Relaxed structures from a DFT study of these cases:
- a layer of atomic F on the Ir(111) surface; 5.2 F atoms/nm²
- subsurface interstitial F under the Ir(111) surface
- inward diffusion of F at the Ir(111) surface
- outward diffusion of F at the Ir(111) surface
- the transition state for diffusion of F into the Ir(111) surface

They can include metastable forms, forms that only their symmetry keeps from distorting, and reference structures, such as a clean host or a free molecule. Many lattices were held, and may come from another functional. Learned potentials proposed many of the starting structures, and made any amorphous part.

A slab (3 F and 54 Ir atoms), relaxed in rev-vdW-DF2 with the first 18 atoms held:
57
Lattice="8.1915 0 0 -4.0958 7.0941 0 0 0 24.6" pbc="T T F"
Ir 1.365 0.788 5.5
Ir 4.096 0.788 5.5
Ir 6.826 0.788 5.5
Ir 0 3.153 5.5
Ir 2.731 3.153 5.5
Ir 5.461 3.153 5.5
Ir -1.365 5.518 5.5
Ir 1.365 5.518 5.5
Ir 4.096 5.518 5.5
Ir 0 0 7.73
Ir 2.731 0 7.73
Ir 5.461 0 7.73
Ir -1.365 2.365 7.73
Ir 1.365 2.365 7.73
Ir 4.096 2.365 7.73
Ir -2.73 4.729 7.73
Ir 0 4.729 7.73
Ir 2.73 4.729 7.73
Ir 0.002 1.578 9.933
Ir 2.726 1.569 9.939
Ir 5.463 1.572 9.936
Ir -1.363 3.943 9.932
Ir 1.346 3.93 9.943
Ir 4.113 3.932 9.947
Ir -2.728 6.308 9.93
Ir -0.003 6.304 9.934
Ir 2.73 6.323 9.942
Ir 6.826 0.733 12.144
Ir 0.049 3.178 12.147
Ir 5.419 3.175 12.138
Ir 1.353 0.792 12.186
Ir 4.112 0.799 12.168
Ir 2.733 3.148 12.159
Ir -1.365 5.503 12.179
Ir 1.361 5.517 12.166
Ir 4.103 5.517 12.172
F 6.805 2.385 13.842
Ir 0.012 0.004 14.39
Ir 1.375 2.369 14.412
Ir 4.082 2.378 14.379
Ir 0.029 4.728 14.42
Ir 2.716 4.745 14.399
Ir -2.748 4.762 14.388
Ir -1.373 7.09 14.393
Ir 1.372 7.077 14.392
Ir 5.492 1.598 16.476
Ir -0.05 1.688 16.508
Ir -1.411 3.865 16.483
Ir 4.14 3.921 16.536
Ir 2.758 1.568 16.557
Ir 1.36 3.923 16.6
Ir -2.614 6.241 16.608
Ir 2.634 6.266 16.592
Ir 0.006 6.369 16.559
Ir -0.011 0.044 18.352
F 1.354 3.893 18.572
F -0.002 0.048 20.235
